Relaxed structures from a DFT study of an O vacancy holding one H in amorphous In-W oxide (In:W = 14:1)

They can include metastable forms and reference structures, such as a clean host or a free molecule. Learned potentials proposed many of the starting structures, and made any amorphous part.

A periodic cell (HIn56O95W4, charge +1), relaxed in r2SCAN:
156
Lattice="12.7245 0 0 0 12.7245 0 0 0 12.7245" pbc="T T T"
In 11.499 1.781 0.094
O 7.86 0.1 0.224
O 0.833 2.673 0.2
O 4.378 6.554 0.175
O 3.952 3.805 0.295
In 1.973 0.818 0.369
In 5.665 0.007 0.457
O 11.014 3.745 0.48
In 2.052 6.358 0.503
In 8.855 4.375 0.625
O 6.693 5.021 0.705
O 12.679 5.847 0.795
W 6.318 7.013 0.781
O 1.22 10.479 0.766
O 3.671 12.416 0.886
O 11.46 8.383 1.178
In 12.147 11.727 1.156
O 5.685 8.623 1.355
O 10.92 0.695 1.79
O 8.492 2.604 1.759
In 0.167 3.963 1.802
O 7.761 7.144 1.838
O 8.349 10.226 1.757
In 10.897 6.499 1.972
O 1.138 0.021 2.143
W 3.792 3.577 2.057
O 2.193 4.859 2.123
In 0.47 9.087 2.115
In 8.379 0.545 2.192
O 2.572 2.302 2.206
O 1.769 7.572 2.168
O 5.172 2.49 2.423
O 6.293 12.288 2.423
H 5.48 6.128 2.484
In 2.906 11.431 2.567
O 9.38 5.083 2.67
In 6.452 10.091 2.736
O 11.808 10.52 2.922
In 9.73 9.978 3.345
O 12.246 5.367 3.4
O 4.492 10.307 3.398
O 12.568 2.62 3.475
O 4.227 4.641 3.614
O 10.097 7.773 3.57
In 8.322 3.355 3.677
In 1.517 1.343 3.821
In 1.385 6.361 3.777
In 8.318 6.595 3.777
O 1.786 10.063 3.82
O 9.466 12.228 3.765
In 11.102 0.893 3.898
In 5.415 0.891 3.957
O 7.484 1.406 4.024
O 3.352 0.28 4.096
O 3.566 7.452 4.119
W 4.981 6.423 4.173
O 6.334 7.573 4.238
O 7.786 10.093 4.432
O 10.111 2.684 4.727
O 7.401 4.907 4.732
O 0.137 0.04 4.799
In 0.074 10.533 4.873
In 11.85 4.008 5.011
O 0.246 7.798 5.085
In 3.601 9.623 5.096
O 10.796 9.767 5.327
In 7.956 12.26 5.33
O 1.814 5.354 5.533
O 4.853 2.239 5.639
O 2.052 2.433 5.582
In 10.849 7.532 5.578
In 3.545 3.959 5.65
O 5.889 12.336 5.679
O 4.935 5.66 5.804
O 8.546 7.252 5.835
O 10.882 5.415 6.18
O 10.697 0.244 6.277
In 3.306 0.787 6.341
In 7.563 9.059 6.315
O 5.474 9.389 6.467
O 3.161 11.33 6.458
O 8.048 1.105 6.732
In 9.811 2.088 6.721
O 2.84 8.468 6.697
In 7.399 5.662 6.758
In 1.228 7.065 6.809
In 12.695 0.502 6.936
O 12.156 2.726 6.85
O 8.43 10.92 7.004
O 0.133 10.954 6.964
In 10.531 11.004 6.958
In 6.275 1.905 7.244
In 5.197 11.344 7.399
In 1.26 3.461 7.733
O 3.282 3.958 7.722
O 6.523 3.956 7.689
O 11.161 7.677 7.65
O 1.775 0.95 7.832
O 4.697 0.706 8.046
O 5.952 6.657 7.99
In 4.542 8.195 8.035
In 1.997 10.32 7.986
O 0.592 5.557 8.192
In 10.857 5.7 8.319
O 7.967 8.585 8.38
O 9.617 2.972 8.503
O 8.673 5.729 8.609
O 1.076 8.431 8.636
In 4.776 4.966 8.813
O 3.977 10.127 8.802
O 10.573 10.548 8.944
O 11.935 0.45 9.083
In 11.824 8.878 9.175
O 6.363 11.002 9.178
In 8.419 10.37 9.264
In 7.923 3.876 9.422
O 3.467 6.702 9.371
O 6.872 1.901 9.469
In 11.322 2.459 9.598
O 0.778 2.745 9.708
In 7.28 7.17 9.735
O 1.502 11.217 9.825
In 1.239 0.539 9.884
In 1.282 6.668 9.91
O 11.169 4.484 9.992
In 4.779 1.462 10.076
O 5.573 8.572 10.086
O 6.366 5.224 10.279
O 4.246 3.522 10.354
O 11.811 7.117 10.496
O 8.801 11.99 10.527
W 5.124 10.562 10.567
O 4.403 12.173 10.585
In 11.031 11.89 10.679
O 12.131 9.807 11.036
In 8.111 1.226 11.143
O 8.982 9.191 11.131
O 2.733 1.345 11.167
O 10.337 1.397 11.152
In 2.231 3.372 11.21
In 4.048 7.671 11.21
O 1.501 5.232 11.434
O 8.115 3.383 11.526
O 3.688 9.785 11.489
In 1.491 9.951 11.496
O 1.919 7.841 11.633
In 11.652 5.329 11.776
O 5.814 1.663 11.95
In 5.902 3.85 11.887
O 6.995 7.352 11.921
O 0.107 0.155 12.011
In 10.696 8.401 12.001
O 6.27 10.801 11.982
In 8.503 10.8 12.471
O 10.567 11.221 12.642
O 9.961 6.262 12.712

A periodic cell (HIn56O95W4, charge +1), relaxed in HSE06:
156
Lattice="12.7245 0 0 0 12.7245 0 0 0 12.7245" pbc="T T T"
In 11.516 1.774 0.083
O 9.827 6.138 0.106
O 7.868 0.097 0.23
O 0.848 2.659 0.172
O 4.431 6.597 0.178
O 3.986 3.8 0.315
In 1.969 0.809 0.361
In 5.649 12.711 0.436
O 11.012 3.708 0.472
In 2.001 6.367 0.488
In 8.821 4.326 0.684
O 6.678 5.013 0.701
O 12.648 5.821 0.71
O 1.172 10.445 0.732
W 6.338 7.012 0.767
O 3.66 12.397 0.875
In 12.162 11.715 1.147
O 11.494 8.336 1.189
O 5.758 8.636 1.348
O 10.941 0.651 1.746
In 0.143 3.969 1.739
O 8.496 2.568 1.811
O 8.363 10.289 1.782
O 7.734 7.083 1.882
In 10.849 6.481 1.968
O 1.162 0 2.138
W 3.77 3.579 2.059
O 2.167 4.845 2.084
In 0.487 9.089 2.134
In 8.314 0.517 2.218
O 2.564 2.297 2.185
O 1.726 7.535 2.177
O 6.259 12.292 2.406
O 5.135 2.51 2.477
H 5.426 6.128 2.484
In 2.936 11.455 2.592
In 6.459 10.093 2.746
O 9.377 5.038 2.751
O 11.801 10.511 2.911
O 12.553 2.619 3.427
O 12.235 5.349 3.355
In 9.724 9.975 3.372
O 4.494 10.299 3.409
O 4.173 4.658 3.605
O 10.079 7.764 3.583
In 8.324 3.326 3.721
In 11.091 0.916 3.833
In 1.512 1.355 3.798
In 1.354 6.325 3.779
In 8.312 6.558 3.813
O 1.777 10.086 3.822
O 9.461 12.254 3.782
In 5.403 0.891 3.976
O 7.457 1.388 4.037
O 3.351 0.28 4.097
O 3.55 7.478 4.133
W 4.938 6.43 4.162
O 6.311 7.531 4.236
O 7.787 10.086 4.439
O 10.115 2.642 4.744
O 0.095 0.085 4.774
O 7.435 4.862 4.789
In 0.069 10.612 4.847
In 11.818 3.992 4.958
O 0.242 7.727 5.107
In 3.603 9.634 5.108
O 10.831 9.77 5.327
In 7.96 12.261 5.356
O 2.075 2.419 5.538
O 1.836 5.353 5.527
In 10.861 7.526 5.577
O 4.848 2.226 5.657
In 3.546 3.948 5.651
O 5.901 12.329 5.691
O 4.929 5.642 5.776
O 8.512 7.245 5.851
O 10.877 5.4 6.134
O 10.707 0.238 6.348
In 3.304 0.793 6.345
In 7.567 9.056 6.339
O 5.483 9.389 6.481
O 3.176 11.336 6.467
O 8.047 1.133 6.724
In 9.825 2.069 6.743
O 2.845 8.488 6.706
O 12.188 2.759 6.815
In 7.345 5.649 6.763
In 1.269 7.054 6.807
In 12.698 0.536 6.921
O 0.158 10.993 6.932
O 8.452 10.906 6.997
In 10.548 10.996 6.958
In 6.269 1.902 7.244
In 5.198 11.342 7.404
In 1.244 3.522 7.738
O 6.485 3.939 7.713
O 3.265 3.97 7.716
O 11.085 7.623 7.667
O 1.769 0.967 7.806
O 4.706 0.705 8.049
O 5.924 6.645 7.995
In 4.543 8.198 8.041
In 1.996 10.318 7.981
O 0.624 5.591 8.2
In 10.767 5.633 8.24
O 7.952 8.58 8.412
O 9.665 3.039 8.484
O 8.625 5.696 8.598
O 1.045 8.432 8.612
In 4.747 4.963 8.834
O 3.994 10.122 8.801
O 10.573 10.52 8.927
O 11.956 0.484 9.099
In 11.792 8.825 9.156
O 6.381 10.979 9.172
In 8.439 10.355 9.288
In 7.893 3.852 9.42
O 3.468 6.73 9.362
O 6.901 1.876 9.472
In 11.336 2.5 9.625
O 0.782 2.768 9.696
In 7.251 7.149 9.734
In 1.26 0.559 9.843
O 1.606 11.262 9.806
In 1.262 6.684 9.935
O 11.224 4.551 9.962
In 4.8 1.452 10.077
O 5.572 8.564 10.108
O 6.352 5.211 10.279
O 4.26 3.489 10.352
O 8.841 11.997 10.536
O 11.824 7.234 10.632
W 5.141 10.553 10.552
O 4.44 12.164 10.572
In 11.053 11.908 10.653
O 12.227 9.93 10.906
O 10.351 1.408 11.142
In 8.122 1.221 11.153
O 2.72 1.336 11.158
In 2.231 3.362 11.209
In 4.032 7.663 11.209
O 9.024 9.234 11.16
O 1.722 5.277 11.41
O 8.104 3.361 11.526
O 3.716 9.79 11.484
In 1.549 9.993 11.468
O 1.924 7.88 11.63
In 11.456 5.425 11.777
In 5.905 3.841 11.889
O 7.047 7.341 11.93
O 0.081 0.141 12.028
O 5.816 1.645 11.951
In 10.84 8.761 12.047
O 6.279 10.81 11.964
In 8.492 10.814 12.482
O 10.618 11.05 12.619

A periodic cell (HIn56O95W4, charge -1), relaxed in r2SCAN:
156
Lattice="12.7245 0 0 0 12.7245 0 0 0 12.7245" pbc="T T T"
In 11.491 1.755 0.137
O 0.842 2.642 0.22
O 7.688 0.095 0.253
In 1.955 0.778 0.4
O 4.003 3.785 0.352
O 11.035 3.732 0.475
In 2.09 6.271 0.454
In 8.904 4.306 0.551
W 6.203 6.832 0.645
In 5.572 0.447 0.743
O 6.675 5.011 0.702
O 12.712 5.804 0.746
O 1.253 10.436 0.775
O 3.669 12.384 0.884
O 11.518 8.335 1.152
In 12.143 11.68 1.186
O 5.043 8.293 1.274
O 8.569 2.519 1.681
O 10.925 0.676 1.837
In 0.237 3.955 1.825
O 8.418 10.437 1.831
In 10.936 6.458 1.966
O 7.334 7.376 1.972
W 3.822 3.449 2.131
O 2.253 4.838 2.09
O 1.844 7.552 2.08
In 0.49 9.035 2.131
In 8.455 0.427 2.197
O 2.53 2.237 2.23
O 5.168 2.166 2.203
O 1.115 12.681 2.15
H 5.117 6.266 2.36
O 9.277 5.127 2.537
In 2.914 11.353 2.527
O 6.236 12.244 2.535
In 6.588 10.19 2.904
O 11.806 10.46 2.927
W 5.038 7.837 3.15
O 12.291 5.394 3.348
O 4.423 9.95 3.32
In 9.754 9.956 3.426
O 12.651 2.608 3.49
O 10.057 7.75 3.473
In 8.444 3.285 3.606
O 4.239 4.267 3.679
In 1.554 1.222 3.842
In 1.531 6.398 3.764
In 8.242 6.572 3.757
O 1.745 10.076 3.806
O 9.532 12.224 3.846
In 11.14 0.929 3.934
O 7.535 1.378 3.972
O 3.403 0.138 4.052
In 5.436 0.898 4.055
O 3.516 7.64 4.149
O 6.156 7.141 4.396
O 7.878 10.088 4.58
O 10.226 2.734 4.705
O 7.526 4.764 4.66
O 0.112 12.71 4.828
In 0.045 10.473 4.904
O 0.226 7.822 4.976
In 12.142 4.068 5.06
In 3.435 9.649 5.177
O 10.797 9.725 5.37
In 8.021 12.263 5.411
O 2.04 2.327 5.543
O 1.509 5.195 5.47
In 10.771 7.471 5.531
O 4.84 2.208 5.688
In 3.414 3.995 5.676
O 8.618 7.267 5.732
O 5.948 12.327 5.708
O 10.998 5.386 6.207
In 6.476 5.608 6.184
O 10.674 0.265 6.355
O 5.409 9.415 6.37
In 3.285 0.849 6.469
In 7.543 8.903 6.481
O 3.127 11.365 6.494
O 4.419 5.594 6.577
O 8.079 1.208 6.697
In 9.85 2.199 6.689
In 0.981 7.127 6.835
O 2.657 8.495 6.764
O 12.171 2.688 6.896
In 12.674 0.457 6.966
O 0.115 10.912 7
In 10.507 10.992 6.981
O 8.422 10.939 7.079
In 6.278 1.899 7.275
In 5.191 11.3 7.375
O 6.491 3.986 7.626
O 6.363 7.111 7.603
O 11.473 7.622 7.565
O 3.177 3.481 7.773
O 1.723 0.837 7.904
In 1.161 3.425 7.897
In 4.502 8.065 7.859
O 4.718 0.648 8.099
In 2.002 10.313 8.056
O 0.665 5.535 8.204
In 10.831 5.691 8.341
O 8.392 8.608 8.435
O 9.622 3.069 8.486
In 4.586 4.827 8.641
O 1.077 8.475 8.805
O 4.008 10.075 8.79
O 10.616 10.578 8.982
O 8.885 5.795 9.119
O 6.387 10.917 9.1
O 11.882 0.431 9.152
O 3.452 6.634 9.234
In 11.796 8.879 9.207
In 7.869 3.978 9.327
In 8.446 10.431 9.309
O 6.852 1.955 9.46
In 11.247 2.423 9.64
In 7.364 7.182 9.565
O 0.742 2.643 9.831
O 11.396 4.445 9.944
In 1.273 6.641 9.907
O 5.609 8.431 9.914
O 1.551 11.205 9.902
In 1.195 0.502 9.952
In 4.765 1.416 10.104
O 6.197 5.298 10.075
O 4.184 3.487 10.332
O 11.798 7.098 10.483
W 5.201 10.464 10.539
O 8.772 12.054 10.567
In 11.01 11.882 10.721
O 4.696 12.148 10.779
In 4.067 7.599 11.029
O 12.128 9.796 11.102
O 2.765 1.266 11.203
In 8.029 1.294 11.193
O 10.256 1.457 11.227
O 9.058 9.255 11.195
In 2.233 3.303 11.266
O 1.536 5.182 11.392
O 3.734 9.701 11.426
O 8.035 3.49 11.481
In 1.513 9.867 11.504
O 1.975 7.774 11.62
In 5.79 3.964 11.758
In 11.66 5.294 11.756
O 6.441 10.341 11.818
O 5.832 1.8 11.937
O 7.007 7.331 11.908
O 0.088 0.148 12.042
In 10.698 8.336 12.004
In 8.475 10.831 12.485
O 4.43 6.294 12.571
O 9.972 6.246 12.704
O 10.524 11.342 12.685

A periodic cell (HIn56O95W4, charge -1), relaxed in HSE06:
156
Lattice="12.7245 0 0 0 12.7245 0 0 0 12.7245" pbc="T T T"
In 11.499 1.763 0.106
O 0.833 2.651 0.184
O 7.693 0.112 0.271
In 1.959 0.793 0.396
O 10.993 3.726 0.423
O 4.073 3.78 0.372
In 2.072 6.263 0.462
In 8.883 4.292 0.578
In 5.56 0.442 0.749
O 6.683 5.021 0.682
O 12.708 5.75 0.67
W 6.198 6.831 0.653
O 1.258 10.411 0.792
O 3.665 12.377 0.861
O 11.544 8.299 1.167
In 12.157 11.688 1.165
O 5.038 8.284 1.287
O 8.585 2.524 1.739
O 10.984 0.695 1.798
In 0.255 3.954 1.795
O 8.43 10.424 1.838
In 10.932 6.439 1.962
O 7.32 7.364 1.983
W 3.818 3.427 2.12
O 2.269 4.808 2.052
O 1.762 7.486 2.123
In 0.492 9.03 2.148
O 1.133 12.662 2.132
In 8.382 0.449 2.235
O 5.138 2.124 2.208
O 2.517 2.225 2.195
H 5.149 6.267 2.369
O 9.257 5.137 2.549
In 2.922 11.332 2.5
O 6.253 12.228 2.532
In 6.603 10.166 2.919
O 11.794 10.471 2.892
W 5.067 7.847 3.151
O 12.279 5.385 3.299
O 4.401 9.954 3.323
In 9.762 9.963 3.426
O 12.669 2.618 3.464
O 10.07 7.753 3.471
In 8.43 3.298 3.646
O 4.225 4.203 3.678
In 1.572 1.198 3.812
In 1.532 6.355 3.821
In 8.248 6.587 3.781
O 1.709 10.082 3.809
O 9.534 12.301 3.838
In 11.141 1.003 3.854
O 3.41 0.103 3.987
O 7.486 1.41 3.987
In 5.417 0.859 4.064
O 3.53 7.661 4.144
O 6.157 7.11 4.402
O 7.913 10.14 4.581
O 10.232 2.744 4.72
O 7.58 4.786 4.725
O 0.062 0.047 4.796
In 0.027 10.613 4.851
In 12.149 4.087 5.028
O 0.24 7.709 5.029
In 3.421 9.631 5.159
O 10.845 9.759 5.349
O 1.478 4.958 5.355
In 8.05 12.263 5.428
In 10.79 7.491 5.523
O 2.024 2.157 5.581
O 4.814 2.153 5.706
In 3.359 3.871 5.671
O 8.661 7.344 5.722
O 5.987 12.327 5.728
O 11.013 5.404 6.203
In 6.37 5.564 6.151
O 10.71 0.277 6.436
O 5.458 9.403 6.401
In 3.295 0.795 6.525
O 4.353 5.47 6.544
In 7.565 8.929 6.478
O 3.199 11.342 6.453
O 8.091 1.22 6.684
In 9.865 2.185 6.694
O 2.674 8.556 6.794
In 12.714 0.535 6.945
O 12.204 2.719 6.916
In 0.924 7.352 6.945
O 0.135 10.931 6.952
In 10.565 10.999 6.996
O 8.482 10.929 7.082
In 6.286 1.879 7.267
In 5.23 11.286 7.371
O 6.456 3.954 7.627
O 6.279 7.025 7.608
O 11.418 7.662 7.602
O 3.083 3.457 7.795
O 1.759 0.499 7.933
In 1.085 3.638 7.914
In 4.502 8.117 7.898
O 4.752 0.642 8.113
In 2.013 10.452 8.061
O 0.709 5.684 8.185
In 10.754 5.706 8.298
O 9.637 3.101 8.465
O 8.301 8.605 8.455
In 4.546 4.812 8.623
O 1.06 8.541 8.82
O 4.011 10.121 8.79
O 10.621 10.572 8.993
O 8.856 5.775 9.135
O 6.4 10.909 9.104
O 11.886 0.45 9.184
O 3.457 6.654 9.234
In 7.844 3.954 9.315
In 11.784 8.886 9.268
In 8.453 10.42 9.324
O 6.88 1.942 9.465
In 7.3 7.139 9.528
In 11.252 2.444 9.622
O 0.759 2.645 9.759
O 11.471 4.484 9.87
In 1.273 6.685 9.948
O 5.588 8.434 9.911
In 1.183 0.491 9.964
O 1.549 11.195 9.955
In 4.782 1.405 10.109
O 6.178 5.27 10.066
O 4.199 3.459 10.315
O 11.809 7.122 10.533
W 5.204 10.468 10.536
O 8.775 12.057 10.57
In 10.996 11.899 10.716
O 4.685 12.138 10.761
In 4.069 7.587 11.04
O 12.134 9.8 11.139
O 2.749 1.273 11.196
In 8.035 1.291 11.199
O 10.259 1.49 11.203
In 2.224 3.295 11.208
O 9.092 9.288 11.225
O 1.673 5.203 11.356
O 3.756 9.688 11.417
O 8.029 3.48 11.491
In 1.523 9.868 11.527
O 1.982 7.79 11.645
In 5.801 3.949 11.75
In 11.57 5.298 11.728
O 6.451 10.371 11.797
O 5.836 1.778 11.934
O 6.982 7.343 11.921
O 0.102 0.157 12.046
In 10.707 8.36 12.044
In 8.488 10.854 12.504
O 4.435 6.309 12.587
O 9.952 6.251 12.72
O 10.534 11.376 12.674

A periodic cell (In56O96W4), relaxed in r2SCAN:
156
Lattice="12.7245 0 0 0 12.7245 0 0 0 12.7245" pbc="T T T"
In 11.557 1.771 0.128
O 7.89 0.087 0.238
O 0.912 2.689 0.209
O 4.099 3.602 0.308
O 6.915 5.258 0.28
In 2.061 0.876 0.421
O 11.09 3.743 0.426
In 5.709 12.701 0.438
In 8.98 4.333 0.489
In 2.092 6.35 0.496
O 0.016 5.808 0.77
O 1.277 10.447 0.798
O 3.715 12.379 0.856
W 6.028 6.739 0.953
O 11.471 8.352 1.125
In 12.195 11.716 1.175
O 8.565 2.595 1.654
O 10.963 0.707 1.839
In 0.292 3.954 1.832
O 8.278 10.219 1.8
In 10.932 6.468 1.922
O 1.186 0.016 2.136
W 3.937 3.631 2.094
O 2.312 4.889 2.11
O 5.188 5.263 2.144
O 7.311 7.298 2.084
In 0.472 9.038 2.098
In 8.482 0.532 2.17
O 1.723 7.501 2.217
O 2.669 2.354 2.28
O 4.743 7.588 2.283
O 6.299 12.354 2.439
O 9.291 5.139 2.5
O 5.274 2.562 2.61
In 2.948 11.415 2.553
O 11.83 10.471 2.906
In 6.521 10.305 2.974
O 12.185 5.344 3.348
O 4.515 10.141 3.287
In 9.744 9.918 3.355
O 12.681 2.623 3.498
O 10.078 7.727 3.491
In 8.493 3.305 3.594
W 4.596 6.401 3.667
In 1.606 1.305 3.826
In 8.289 6.533 3.779
O 1.825 10.061 3.808
O 9.526 12.173 3.766
In 11.175 0.89 3.945
In 1.271 6.337 3.884
In 5.485 0.953 4.024
O 7.619 1.39 3.984
O 3.996 4.591 3.991
O 3.445 0.226 4.051
O 3.218 7.215 4.46
O 7.855 9.949 4.508
O 6.03 6.902 4.575
O 10.256 2.718 4.727
O 7.576 4.735 4.7
O 0.179 12.711 4.8
In 0.084 10.473 4.866
O 0.175 7.84 5.018
In 12.069 4.052 5.097
In 3.58 9.569 5.064
O 10.784 9.741 5.313
In 8.087 12.305 5.371
O 1.341 5.005 5.563
In 10.748 7.49 5.559
O 6.013 12.261 5.569
O 2.003 2.196 5.698
O 4.85 2.214 5.732
O 8.572 7.204 5.754
In 3.349 3.896 5.876
O 10.73 0.272 6.295
O 10.995 5.428 6.289
In 6.659 5.571 6.336
O 5.469 9.381 6.333
In 3.338 0.72 6.4
In 7.576 8.919 6.438
O 3.284 11.288 6.372
O 4.522 5.497 6.623
O 8.095 1.197 6.7
In 9.869 2.179 6.722
O 2.727 8.555 6.713
In 0.033 0.504 6.94
In 0.962 7.37 6.907
O 12.157 2.679 6.977
O 0.121 10.864 6.954
O 8.458 10.947 7
In 10.565 10.993 6.95
In 6.316 1.923 7.292
In 5.295 11.294 7.304
O 6.355 7.132 7.649
O 11.483 7.773 7.556
O 6.581 3.984 7.717
O 1.843 0.313 7.898
In 1.033 3.721 7.897
In 4.506 8.115 7.878
O 4.783 0.625 8.034
O 3.058 3.592 7.96
In 2.067 10.534 8.013
O 0.65 5.759 8.246
In 10.921 5.863 8.431
O 8.464 8.633 8.357
O 9.593 2.92 8.568
In 4.64 4.891 8.698
O 4.054 10.089 8.743
O 1.168 8.585 8.784
O 10.635 10.625 8.971
O 11.952 0.421 9.133
O 8.933 5.824 9.107
O 6.435 10.994 9.104
In 11.897 8.994 9.205
O 3.55 6.718 9.312
In 8.48 10.44 9.265
In 7.957 3.993 9.369
O 6.858 1.945 9.46
In 7.423 7.231 9.496
In 11.311 2.402 9.617
O 0.808 2.634 9.73
In 1.257 0.494 9.945
O 11.454 4.437 9.898
In 1.393 6.771 9.943
O 5.739 8.551 9.942
O 1.54 11.181 9.952
In 4.789 1.409 10.056
O 6.266 5.397 10.135
O 4.295 3.502 10.337
O 11.794 7.123 10.403
W 5.172 10.526 10.481
O 4.402 12.11 10.507
O 8.824 12.013 10.556
In 11.048 11.912 10.743
In 8.103 1.24 11.13
In 4.265 7.61 11.138
O 12.122 9.801 11.128
O 2.793 1.332 11.185
O 10.335 1.415 11.216
In 2.267 3.357 11.174
O 8.929 9.16 11.191
O 1.492 5.212 11.361
O 3.799 9.689 11.419
O 8.084 3.405 11.461
In 1.543 9.889 11.537
In 5.903 3.858 11.732
In 11.786 5.294 11.715
O 2.002 7.834 11.665
O 5.879 1.616 11.905
O 6.298 10.845 11.917
In 10.677 8.324 11.95
O 0.135 0.169 12.066
O 6.147 7.993 12.466
In 8.498 10.781 12.496
O 10.038 6.232 12.627
O 4.214 6.312 12.715
O 10.548 11.285 12.709

A periodic cell (HIn56O95W4, charge +1), relaxed in r2SCAN:
156
Lattice="12.7245 0 0 0 12.7245 0 0 0 12.7245" pbc="T T T"
In 11.513 1.781 0.067
O 0.829 2.674 0.146
O 7.857 0.142 0.216
In 1.977 0.824 0.348
O 3.985 3.68 0.291
In 5.663 0.047 0.434
O 11.033 3.759 0.434
In 8.921 4.371 0.544
In 2.046 6.331 0.494
O 6.671 5.167 0.622
O 12.645 5.887 0.755
O 1.235 10.427 0.778
O 3.671 12.376 0.824
W 5.936 6.804 1.1
O 11.385 8.405 1.136
In 12.151 11.7 1.14
O 8.554 2.645 1.716
O 10.926 0.716 1.78
In 0.127 3.971 1.776
O 8.297 10.27 1.757
In 10.875 6.515 1.939
O 2.118 4.768 2.005
In 8.472 0.574 2.148
W 3.719 3.534 2.059
O 7.269 7.494 2.096
In 0.449 9.007 2.075
O 1.14 12.698 2.106
O 2.583 2.189 2.167
O 1.737 7.498 2.212
O 4.63 6.912 2.364
O 6.276 12.346 2.409
O 5.181 2.573 2.498
O 9.218 5.213 2.512
In 2.936 11.371 2.51
In 6.519 10.267 2.873
O 11.831 10.474 2.889
O 4.518 10.038 3.218
H 6.129 5.388 3.299
O 12.189 5.394 3.348
In 9.754 9.971 3.317
O 12.664 2.611 3.464
O 10.01 7.766 3.513
In 8.458 3.364 3.65
O 3.914 4.574 3.661
O 9.523 12.231 3.747
In 1.553 1.248 3.803
In 8.209 6.597 3.8
O 1.833 10.046 3.797
In 5.474 0.949 3.944
In 11.157 0.925 3.889
In 1.405 6.3 3.866
O 3.426 0.214 4.005
O 7.574 1.425 3.96
W 4.938 6.313 4.284
O 3.333 7.19 4.549
O 7.857 10.104 4.453
O 6.222 7.493 4.598
O 10.252 2.729 4.7
In 0.092 10.497 4.836
O 0.14 12.716 4.784
In 12.044 4.074 5.045
O 7.915 4.814 4.973
O 0.225 7.808 5.004
In 3.592 9.48 5.031
O 10.786 9.768 5.289
In 8.055 12.348 5.334
O 1.407 4.879 5.486
In 10.804 7.518 5.511
O 4.866 2.184 5.648
In 3.445 3.793 5.622
O 5.978 12.285 5.575
O 2.03 2.156 5.688
O 5.049 5.321 5.778
O 8.607 7.309 5.838
O 10.731 0.308 6.303
In 3.372 0.647 6.312
O 10.991 5.462 6.252
In 7.584 9.084 6.304
O 3.315 11.243 6.33
O 5.493 9.375 6.464
O 8.07 1.238 6.667
In 9.858 2.199 6.689
In 7.492 5.682 6.789
O 2.746 8.586 6.77
In 0.038 0.568 6.907
O 12.188 2.737 6.943
In 0.945 7.477 6.931
O 0.115 10.87 6.928
In 10.582 11.033 6.927
O 8.465 10.986 6.992
In 6.303 1.979 7.266
In 5.298 11.334 7.33
O 11.446 7.817 7.538
In 1.19 3.818 7.672
O 3.255 4.04 7.683
O 1.863 0.286 7.833
O 6.55 4.014 7.782
O 5.971 6.718 7.894
O 4.766 0.703 8.021
In 4.491 8.246 8.029
In 2.041 10.591 7.986
O 0.618 5.794 8.198
O 8.122 8.632 8.32
In 10.936 5.874 8.379
O 9.592 2.939 8.535
O 8.743 5.796 8.634
In 4.803 5.037 8.747
O 1.145 8.614 8.813
O 4.014 10.212 8.79
O 10.583 10.62 8.946
O 11.982 0.469 9.092
In 11.867 9.008 9.207
In 8.435 10.434 9.234
O 6.397 11.047 9.157
In 7.97 3.941 9.447
O 3.522 6.751 9.363
O 6.89 1.94 9.476
In 11.378 2.47 9.515
O 0.897 2.744 9.53
In 7.306 7.258 9.609
In 1.276 0.541 9.87
O 11.261 4.485 9.926
In 1.385 6.769 9.926
O 1.482 11.217 9.926
In 4.797 1.487 10.049
O 5.646 8.59 10.008
O 4.278 3.581 10.29
O 6.402 5.412 10.323
O 11.678 7.143 10.361
W 5.118 10.608 10.528
O 8.807 12.008 10.542
O 4.391 12.209 10.566
In 11.038 11.944 10.701
In 8.12 1.256 11.127
O 2.749 1.389 11.146
O 10.339 1.457 11.118
In 2.224 3.407 11.146
O 8.837 9.125 11.133
O 12.072 9.81 11.121
In 4.173 7.671 11.238
O 1.37 5.226 11.352
O 3.732 9.771 11.445
O 8.053 3.443 11.534
In 1.488 9.913 11.507
In 11.709 5.346 11.713
O 1.948 7.851 11.665
In 5.832 3.908 11.824
O 5.817 1.703 11.926
In 10.611 8.359 11.949
O 0.089 0.146 12.015
O 6.262 10.875 11.956
In 8.459 10.813 12.448
O 9.938 6.263 12.623
O 5.968 8.07 12.61
O 4.148 6.242 12.687
O 10.508 11.286 12.661
